Relaxed structures: Ia-3 Gd2O3(110) on P-4m2 Si3Ge(112) [diamond structure (110)]

1 cell of Gd2O3(110) on 2 of Si3Ge(112), with [1-11] along [20-1]; the film is strained by +2.3% and +2.1% in the plane and −1.5% along its normal. The learned potential PET-MAD placed the film on the substrate, for up to three pairs of terminations. DFT then relaxed up to 6 Å on each side of the interface, with the rest of the substrate held and the rest of the film rigid, and the same atoms of each slab alone.

The interface (40 Gd, 24 Ge, 8 H, 60 O and 72 Si atoms), relaxed in r2SCAN+rVV10:
204
Lattice="5.4703 7.7543 0 -5.4703 7.7543 0 0 0 56" pbc="T T F"
H 0.528 3.796 7.425
H -1.846 5.804 7.409
H 3.625 5.804 7.409
H -1.89 9.593 7.44
H 3.58 9.593 7.44
H 0.528 11.55 7.425
H -4.986 7.722 7.452
H 0.485 7.722 7.452
Si 1.407 3.798 8.633
Ge -2.754 5.775 8.65
Ge 2.717 5.775 8.65
Si 1.407 11.552 8.633
Si -4.117 7.719 8.668
Si 1.353 7.719 8.668
Si -2.747 9.62 8.666
Si 2.723 9.62 8.666
Ge 0.006 3.818 10.561
Si -1.374 5.774 10.588
Si -0.004 7.686 10.581
Si -1.356 9.607 10.553
Si 4.115 9.607 10.553
Ge 0.006 11.573 10.561
Si -1.374 13.529 10.588
Si -0.004 15.441 10.581
Si 1.366 3.836 12.528
Si -2.733 5.747 12.509
Si 2.737 5.747 12.509
Si -4.096 7.663 12.485
Si 1.374 7.663 12.485
Ge -2.736 9.629 12.505
Ge 2.735 9.629 12.505
Si 1.366 11.59 12.528
Si 0 3.805 14.441
Si -1.368 5.724 14.422
Ge 0 7.682 14.441
Si 0 11.559 14.441
Si -1.368 13.478 14.422
Ge 0 15.436 14.441
Si -1.368 9.64 14.461
Si 4.103 9.64 14.461
Si 1.368 3.794 16.361
Ge -2.735 5.752 16.38
Ge 2.735 5.752 16.38
Si -4.103 7.71 16.399
Si 1.368 7.71 16.399
Si -2.735 9.629 16.38
Si 2.735 9.629 16.38
Si 1.368 11.549 16.361
Ge 0 3.823 18.319
Si -1.368 5.781 18.338
Si 0 7.7 18.319
Si -1.368 9.619 18.299
Si 4.103 9.619 18.299
Ge 0 11.577 18.319
Si -1.368 13.535 18.338
Si 0 15.454 18.319
Si -4.103 7.69 20.238
Si 1.368 7.69 20.238
Si 1.368 3.851 20.276
Si -2.735 5.77 20.257
Si 2.735 5.77 20.257
Ge -2.735 9.648 20.257
Ge 2.735 9.648 20.257
Si 1.368 11.605 20.276
Si 0 3.841 22.196
Si -1.368 5.76 22.176
Ge 0 7.718 22.196
Si -1.368 9.676 22.215
Si 4.103 9.676 22.215
Si 0 11.595 22.196
Si -1.368 13.514 22.176
Ge 0 15.472 22.196
Si 1.368 3.831 24.115
Ge -2.735 5.788 24.134
Ge 2.735 5.788 24.134
Si -2.735 9.666 24.134
Si 2.735 9.666 24.134
Si 1.368 11.585 24.115
Si -4.103 7.746 24.154
Si 1.368 7.746 24.154
Si -0.012 7.722 26.038
Ge -0.03 11.599 26.028
Ge -0.008 3.842 26.052
Si -1.376 5.814 26.12
Si -1.387 9.628 26.104
Si 4.104 9.64 26.059
Si -1.368 13.559 26.113
Si 0.004 15.478 26.071
Si 1.379 7.686 27.905
Si 1.366 11.658 27.925
Si 1.409 3.824 27.962
Si -4.181 7.711 28.041
Ge 2.683 9.681 27.986
Si -2.753 5.816 28.068
Si 2.729 5.765 28.055
Ge -2.71 9.614 28.156
Si 0.062 3.812 29.848
Si -1.377 1.991 29.894
Si -1.194 5.75 29.888
Ge 0.197 7.656 29.933
Si 0.139 11.633 29.877
Ge 5.414 7.754 30.04
Si -1.049 9.663 29.988
Si -1.31 13.47 29.961
O 3.268 9.861 31.423
O -1.823 5.737 31.471
O 3.376 5.648 31.55
O -1.653 9.689 31.593
Gd 2.178 3.571 31.759
Gd -3.107 7.745 31.77
Gd 2.465 7.757 31.792
Gd 2.044 11.93 32.075
O -4.266 6.118 32.536
O -4.115 9.466 32.624
O 0.865 7.703 33.312
Gd -0.591 2.179 33.4
O 0.984 4.258 33.426
Gd -0.609 5.857 33.587
O 0.369 11.463 33.58
Gd -0.593 13.58 33.626
O 3.732 7.918 33.686
Gd -0.604 9.429 33.83
O -2.024 3.973 33.903
O -2.019 7.61 33.87
Gd 2.078 7.522 35.287
O 0.409 1.95 35.373
O 3.388 5.548 35.45
O 0.872 13.839 35.379
Gd 1.761 3.927 35.526
O -2.071 10.057 35.517
Gd 1.707 11.683 35.506
O 0.435 5.957 35.639
Gd -3.403 8.072 35.647
O 0.874 9.486 35.64
O -2.098 3.845 37.044
O 3.29 7.985 37.134
Gd -0.653 13.895 37.127
O -1.757 7.657 37.262
Gd -0.675 1.999 37.357
Gd -0.674 9.754 37.356
O 0.41 11.852 37.451
O 0.832 3.77 37.581
Gd -0.697 5.611 37.585
O -4.719 7.91 37.67
Gd 2.06 11.431 38.996
O 3.696 5.79 39.061
O -2.214 9.99 39.059
Gd -3.043 7.809 39.226
Gd 2.393 7.808 39.224
O 0.743 9.423 39.166
O 0.742 6.194 39.281
O -2.225 5.627 39.396
O 3.678 9.833 39.383
Gd 2.07 4.194 39.45
O -4.728 7.714 40.777
Gd -0.688 10.015 40.863
O 0.831 11.868 40.867
O 0.415 3.781 40.991
Gd -0.672 5.875 41.09
Gd -0.675 13.63 41.091
O -1.758 7.972 41.191
Gd -0.66 1.736 41.316
O 3.293 7.638 41.314
O -2.088 11.793 41.405
Gd -3.418 7.556 42.731
O 0.88 6.127 42.787
O 0.444 9.677 42.799
O -2.089 5.56 42.9
Gd 1.695 3.943 42.955
O 3.378 10.085 43.014
Gd 1.726 11.698 42.958
O 0.866 1.764 43.123
O 0.429 13.716 43.119
Gd 2.062 8.077 43.186
Gd -0.651 6.16 44.544
O -2.163 8.002 44.525
O -2.103 11.614 44.454
O 3.717 7.652 44.705
Gd -0.675 9.75 44.744
Gd -0.684 2.004 44.762
O 0.383 4.107 44.841
O 0.795 11.523 45.016
Gd -0.723 13.339 44.962
O 0.764 7.939 45.094
Gd 1.996 3.676 46.406
O -1.871 5.809 46.4
O 0.749 1.707 46.503
O 3.228 10.019 46.474
Gd -3.112 7.835 46.618
Gd 2.456 7.833 46.727
O -1.817 9.814 46.713
O 0.719 13.927 46.708
O 3.252 5.626 46.806
Gd 1.974 11.911 46.989
Gd -0.767 2.373 48.127
O 0.687 4.16 48.07
O 0.689 7.769 48.062
Gd -0.775 5.844 48.273
O 0.153 11.521 48.344
Gd -0.7 13.64 48.269
O 4.098 7.965 48.401
Gd -0.651 9.361 48.439
O -2.102 7.721 48.58
O -2.042 4.089 48.653

The strained slab of Ia-3 Gd2O3(110) alone (40 Gd and 60 O atoms), relaxed in r2SCAN+rVV10:
100
Lattice="5.4703 7.7543 0 -5.4703 7.7543 0 0 0 30.24" pbc="T T F"
Gd 2.144 3.553 6.645
O -1.763 5.875 6.56
O 0.857 1.716 6.718
O 2.994 9.925 6.653
O 3.098 5.619 6.847
Gd -3.04 7.762 6.842
Gd 2.478 7.793 6.849
O -1.826 9.842 6.931
Gd 2.184 12.019 7.002
O 0.926 13.952 7.007
Gd -0.688 2.213 8.208
O 0.782 7.715 8.17
O 0.851 4.063 8.323
Gd -0.664 13.527 8.437
Gd -0.635 5.867 8.493
O 0.436 11.5 8.459
O 3.718 7.908 8.611
O -2.07 4.083 8.837
O -2.115 7.621 8.834
Gd -0.614 9.494 8.771
O 0.408 1.888 10.222
Gd 2.072 7.501 10.22
O 0.87 13.839 10.246
Gd 1.732 3.903 10.425
O 3.37 5.523 10.363
Gd 1.69 11.686 10.416
O -2.085 10.063 10.459
O 0.459 5.943 10.566
Gd -3.434 8.045 10.633
O 0.901 9.476 10.584
O -2.101 3.816 11.95
O 3.287 7.955 12.041
Gd -0.655 13.866 12.034
O -1.76 7.628 12.169
Gd -0.678 1.97 12.264
Gd -0.676 9.725 12.263
O 0.407 11.823 12.358
O 0.829 3.741 12.488
Gd -0.7 5.582 12.492
O -4.722 7.881 12.577
Gd 2.058 11.402 13.903
O 3.694 5.761 13.968
O -2.217 9.96 13.966
Gd -3.046 7.78 14.133
Gd 2.39 7.779 14.131
O 0.74 9.394 14.073
O 0.739 6.165 14.188
O -2.227 5.598 14.303
O 3.675 9.804 14.29
Gd 2.067 4.165 14.357
O -4.731 7.685 15.684
Gd -0.691 9.986 15.77
O 0.828 11.839 15.774
O 0.412 3.752 15.898
Gd -0.675 5.846 15.998
Gd -0.678 13.601 15.998
O -1.761 7.942 16.098
Gd -0.663 1.707 16.223
O 3.29 7.609 16.221
O -2.091 11.764 16.312
Gd -3.421 7.527 17.638
O 0.877 6.098 17.694
O 0.441 9.648 17.706
O -2.091 5.531 17.807
Gd 1.692 3.914 17.862
O 3.375 10.056 17.921
Gd 1.723 11.669 17.865
O 0.863 1.735 18.03
O 0.426 13.687 18.026
Gd 2.059 8.048 18.093
O -2.166 7.973 19.432
O -2.106 11.585 19.361
Gd -0.654 6.131 19.451
O 3.714 7.623 19.612
Gd -0.687 1.975 19.669
O 0.38 4.078 19.748
Gd -0.678 9.721 19.651
O 0.792 11.494 19.923
Gd -0.726 13.31 19.869
O 0.761 7.91 20.001
Gd 1.993 3.647 21.313
O -1.874 5.78 21.307
O 0.746 1.678 21.41
O 3.225 9.989 21.381
Gd -3.115 7.806 21.525
Gd 2.453 7.804 21.634
O -1.82 9.785 21.62
O 0.716 13.898 21.615
O 3.249 5.596 21.713
Gd 1.971 11.882 21.896
Gd -0.77 2.344 23.034
O 0.685 4.131 22.977
O 0.687 7.74 22.969
Gd -0.777 5.815 23.18
Gd -0.703 13.611 23.176
O 4.096 7.936 23.308
Gd -0.654 9.332 23.346
O 0.15 11.492 23.251
O -2.105 7.692 23.487
O -2.045 4.06 23.56

The interface (40 Gd, 24 Ge, 8 H, 60 O and 72 Si atoms), relaxed in r2SCAN+rVV10:
204
Lattice="5.4703 7.7543 0 -5.4703 7.7543 0 0 0 56" pbc="T T F"
H 0.528 3.796 7.411
H -1.846 5.804 7.396
H 3.625 5.804 7.396
H -4.986 7.722 7.438
H 0.485 7.722 7.438
H -1.89 9.593 7.426
H 3.58 9.593 7.426
H 0.528 11.55 7.411
Si 1.407 3.798 8.619
Ge -2.754 5.775 8.636
Ge 2.717 5.775 8.636
Si 1.407 11.552 8.619
Si -4.117 7.719 8.655
Si 1.353 7.719 8.655
Si -2.747 9.62 8.652
Si 2.723 9.62 8.652
Ge 0.006 3.818 10.548
Si -1.356 9.607 10.539
Si 4.115 9.607 10.539
Ge 0.006 11.573 10.548
Si -1.374 5.774 10.575
Si -0.004 7.686 10.567
Si -1.374 13.529 10.575
Si -0.004 15.441 10.567
Si 1.366 3.836 12.514
Si -2.733 5.747 12.496
Si 2.737 5.747 12.496
Si -4.096 7.663 12.472
Si 1.374 7.663 12.472
Ge -2.736 9.629 12.491
Ge 2.735 9.629 12.491
Si 1.366 11.59 12.514
Si 0 3.805 14.428
Si -1.368 5.724 14.409
Ge 0 7.682 14.428
Si -1.368 9.64 14.447
Si 4.103 9.64 14.447
Si 0 11.559 14.428
Si -1.368 13.478 14.409
Ge 0 15.436 14.428
Si 1.368 3.794 16.347
Si 1.368 11.549 16.347
Ge -2.735 5.752 16.366
Ge 2.735 5.752 16.366
Si -4.103 7.71 16.386
Si 1.368 7.71 16.386
Si -2.735 9.629 16.366
Si 2.735 9.629 16.366
Ge 0 3.823 18.305
Si -1.368 5.781 18.324
Si 0 7.7 18.305
Si -1.368 9.619 18.286
Si 4.103 9.619 18.286
Ge 0 11.577 18.305
Si -1.368 13.535 18.324
Si 0 15.454 18.305
Si -2.735 5.77 20.243
Si 2.735 5.77 20.243
Si -4.103 7.69 20.224
Si 1.368 7.69 20.224
Ge -2.735 9.648 20.243
Ge 2.735 9.648 20.243
Si 1.368 3.851 20.263
Si 1.368 11.605 20.263
Si 0 3.841 22.182
Si -1.368 5.76 22.163
Ge 0 7.718 22.182
Si -1.368 9.676 22.201
Si 4.103 9.676 22.201
Si 0 11.595 22.182
Si -1.368 13.514 22.163
Ge 0 15.472 22.182
Si 1.368 3.831 24.101
Ge -2.735 5.788 24.121
Ge 2.735 5.788 24.121
Si -4.103 7.746 24.14
Si 1.368 7.746 24.14
Si -2.735 9.666 24.121
Si 2.735 9.666 24.121
Si 1.368 11.585 24.101
Ge -0.033 3.849 26.043
Ge -0.018 11.592 26.024
Si -0.016 15.461 26.029
Si -1.361 5.833 26.083
Si 4.081 5.785 26.108
Si 0.001 7.749 26.052
Si 4.104 9.627 26.061
Si -1.403 9.65 26.091
Si 1.397 11.635 27.926
Si 1.321 3.845 28.05
Si -2.746 5.808 27.975
Si 2.701 5.769 28.049
Si -4.152 7.715 27.954
Si 1.343 7.687 27.987
Ge 2.722 9.658 28.006
Ge -2.745 9.648 28.124
Si -0.361 3.923 29.687
Ge 5.394 7.691 29.86
Si -1.122 9.702 29.945
Si 0.185 11.602 29.88
Si -1.258 13.424 29.886
Si -1.509 5.898 30.021
Ge 0.106 7.696 30.005
Si 4.077 9.627 30.088
O 3.507 5.606 31.416
O 3.233 9.58 31.541
O -1.834 9.764 31.483
Gd -3.296 7.886 31.773
Gd 2.081 3.759 31.96
Gd 2.269 11.837 32
Gd 2.147 7.375 32.151
O 1.004 1.883 32.476
O 1 5.534 32.503
O -4.134 6.004 32.499
Gd -0.51 13.27 33.522
O -1.643 4.022 33.624
O -2.065 7.71 33.615
Gd -0.839 1.872 33.715
Gd -0.822 9.641 33.712
O 0.851 11.259 33.682
O 3.739 7.476 33.819
O 0.818 8.058 33.847
O -2.134 11.599 33.819
Gd -0.512 6.036 33.989
O 0.765 1.789 35.333
Gd 2.239 11.831 35.414
O 0.656 13.676 35.41
O 1.149 5.615 35.565
Gd -3.276 7.707 35.592
Gd 2.214 7.703 35.629
O 3.3 9.781 35.701
Gd 2.186 3.561 35.83
O -1.748 9.491 35.809
O -1.869 5.864 35.932
Gd -0.522 1.617 37.254
O 0.65 7.942 37.31
O 1.086 11.492 37.322
O 3.618 7.375 37.423
Gd -0.165 5.758 37.479
O -1.848 11.9 37.538
Gd -0.196 13.513 37.482
O 0.664 3.579 37.647
O -4.37 7.777 37.643
Gd -0.532 9.892 37.71
O -1.842 5.66 39.035
Gd 2.182 7.956 39.118
O 3.71 9.8 39.125
Gd 2.204 3.814 39.347
O -2.183 9.472 39.253
Gd 2.205 11.568 39.348
O 1.12 5.912 39.443
Gd -3.243 7.426 39.576
O 0.698 13.34 39.572
O 0.779 9.725 39.661
Gd -0.531 5.492 40.987
O -1.726 11.805 41.05
O 3.304 7.605 41.052
Gd -0.863 1.869 41.215
O 0.787 3.484 41.157
Gd -0.897 9.624 41.217
O -4.683 8.009 41.272
O -2.148 3.894 41.374
O -1.716 7.442 41.387
Gd -0.54 13.763 41.441
O 0.788 9.529 42.768
Gd 2.218 4.075 42.854
O 0.699 5.928 42.858
O 1.115 13.35 42.982
Gd -3.268 7.69 43.082
Gd 2.205 7.69 43.082
O -2.183 9.787 43.182
O 3.707 9.453 43.305
Gd 2.19 11.305 43.308
O 3.618 5.854 43.396
O 1.055 3.713 44.727
O -4.837 7.957 44.717
Gd -0.504 9.368 44.669
O -1.853 7.338 44.837
O -1.836 4.142 44.944
Gd -0.207 5.754 44.875
Gd -0.156 13.481 44.884
O 0.668 11.326 45.045
Gd -0.539 2.166 45.078
O 1.11 7.761 45.082
O 3.599 5.565 46.424
O -1.847 9.792 46.415
Gd -3.337 7.929 46.513
O 3.252 9.506 46.649
Gd 2.168 3.786 46.784
Gd 2.18 11.641 46.838
O 1.098 13.673 46.805
O 0.696 5.578 46.947
O 0.731 1.957 47.109
Gd 2.21 7.435 47.062
O 0.592 11.224 48.231
Gd -0.673 13.135 48.239
O -2.122 7.603 48.304
Gd -0.982 1.865 48.38
O -1.567 4.05 48.405
Gd -0.89 9.657 48.374
Gd -0.646 6.126 48.549
O 0.645 7.935 48.501
O 4.02 7.487 48.58
O -2.159 11.524 48.665

The strained slab of Ia-3 Gd2O3(110) alone (40 Gd and 60 O atoms), relaxed in r2SCAN+rVV10:
100
Lattice="5.4703 7.7543 0 -5.4703 7.7543 0 0 0 30.24" pbc="T T F"
O 3.639 5.641 6.553
O -1.732 9.755 6.622
Gd -3.202 8.091 6.755
O 2.995 9.506 6.822
Gd 2.361 3.87 6.933
O -4.047 5.954 6.9
Gd 2.302 11.592 6.953
O 0.87 5.555 7.144
Gd 2.344 7.359 7.094
O 0.93 1.928 7.204
Gd -0.388 13.321 8.269
O -1.667 4.078 8.459
O -2.071 7.669 8.533
O 0.888 11.303 8.546
Gd -0.859 1.884 8.551
Gd -0.764 9.642 8.637
O 3.818 7.457 8.78
O 0.847 8.008 8.754
O -2.019 11.672 8.83
Gd -0.415 6.039 8.863
O 0.831 1.791 10.203
Gd 2.291 11.876 10.327
O 0.77 13.702 10.28
O 1.202 5.612 10.435
Gd -3.212 7.721 10.54
Gd 2.272 7.716 10.528
O 3.344 9.81 10.593
Gd 2.248 3.562 10.742
O -1.705 9.484 10.742
O -1.792 5.852 10.832
Gd -0.467 1.632 12.149
O 0.706 7.957 12.205
O 1.141 11.507 12.217
O 3.674 7.39 12.318
Gd -0.11 5.773 12.374
O -1.793 11.915 12.433
Gd -0.141 13.528 12.377
O 0.72 3.594 12.542
O -4.314 7.792 12.538
Gd -0.477 9.907 12.605
O -1.787 5.675 13.93
Gd 2.238 7.971 14.013
O 3.766 9.815 14.02
O -2.128 9.487 14.148
Gd 2.259 3.83 14.242
Gd 2.26 11.583 14.243
O 1.175 5.928 14.338
Gd -3.188 7.441 14.471
O 0.753 13.355 14.467
O 0.834 9.74 14.556
Gd -0.475 5.507 15.882
O 3.359 7.62 15.947
O -1.671 11.82 15.945
Gd -0.808 1.884 16.11
O 0.842 3.499 16.052
Gd -0.842 9.639 16.112
O -4.627 8.024 16.167
O -2.093 3.909 16.269
O -1.661 7.457 16.282
Gd -0.485 13.778 16.336
Gd 2.273 4.091 17.749
O 0.843 9.544 17.663
O 0.754 5.944 17.753
O 1.17 13.365 17.877
Gd -3.213 7.705 17.977
Gd 2.26 7.705 17.977
O -2.127 9.802 18.077
O 3.762 9.468 18.2
Gd 2.245 11.32 18.203
O 3.673 5.869 18.291
O 1.11 3.728 19.622
O -4.782 7.973 19.611
Gd -0.449 9.383 19.564
O -1.798 7.353 19.732
O -1.78 4.157 19.839
Gd -0.152 5.769 19.77
Gd -0.101 13.496 19.779
O 0.724 11.341 19.94
Gd -0.484 2.181 19.973
O 1.165 7.777 19.977
O 3.655 5.58 21.319
O -1.792 9.807 21.31
Gd -3.282 7.944 21.408
O 3.307 9.521 21.544
Gd 2.223 3.801 21.679
Gd 2.236 11.656 21.733
O 1.153 13.688 21.7
O 0.752 5.593 21.842
O 0.786 1.972 22.005
Gd 2.265 7.45 21.957
O 0.647 11.239 23.126
Gd -0.617 13.15 23.134
O -2.067 7.618 23.198
Gd -0.927 1.88 23.275
O -1.512 4.065 23.3
Gd -0.835 9.672 23.269
Gd -0.591 6.141 23.444
O 0.701 7.95 23.396
O 4.075 7.502 23.474
O -2.104 11.539 23.56
